Ba2Sc2CAs2 (P-6m2)

Ba2Sc2CAs2 was built from Sr2Sc2CAs2 (P-6m2; itself a randomly generated crystal) by replacing Sr by Ba.

How was it computed?
We optimised the atoms and lattice with plane-wave PBEsol in VASP, keeping the symmetry. We then ran r2SCAN (VASP) on the result. For comparison we relaxed it with the machine-learned potential SevenNet-l3i5.

Computing times, on virtual CPUs of a shared server
Method | k-points | One run
PBEsol (VASP) | 10×10×3 | 2.4 min on 2 CPUs
r2SCAN (VASP) | 10×10×3 | 9.2 min on 1 CPU
SevenNet-l3i5 | n/a | under 1 s on 1 CPU
One run is the wall time to compute the 7-atom cell from scratch, at fixed geometry with those k-points, plus any analysis of its bands, orbitals and charges, which differs between methods.

The density of states is a broadened average over interpolated bands, and can be 20% or more from the value at the Fermi level itself. The orbitals' densities at the program's own Fermi level add up to more than the PBEsol density of states. Two such values in three are over 10% too low, and some by half. The formation energy's elemental references include diamond-cubic C.

What does the calculation predict?
Property | PBEsol | SevenNet-l3i5 | r2SCAN
Formation energy (eV/atom) | −0.370 | −0.487 | n/a
Volume per atom (Å³) | 26.51 | 26.88 | n/a
Bulk modulus (GPa) | n/a | 54 | n/a
Density of states at E_F (states/eV per atom) | 0.49 | n/a | 0.24

It has no band gap in PBEsol.

What is known of its stability?
At 0 K, SevenNet-l3i5 finds no imaginary vibration in a supercell of 28 atoms.

Where are the atoms?
data_Ba2Sc2CAs2
_symmetry_space_group_name_H-M 'P-6m2'
_symmetry_Int_Tables_number 187
_cell_length_a 4.03
_cell_length_b 4.03
_cell_length_c 13.193
_cell_angle_alpha 90
_cell_angle_beta 90
_cell_angle_gamma 120
loop_
_atom_site_label
_atom_site_fract_x
_atom_site_fract_y
_atom_site_fract_z
C1 0.6667 0.3333 0
Sc1 0.6667 0.3333 0.5
Sc2 0.3333 0.6667 0
As1 0.3333 0.6667 0.3846
Ba1 0.6667 0.3333 0.2254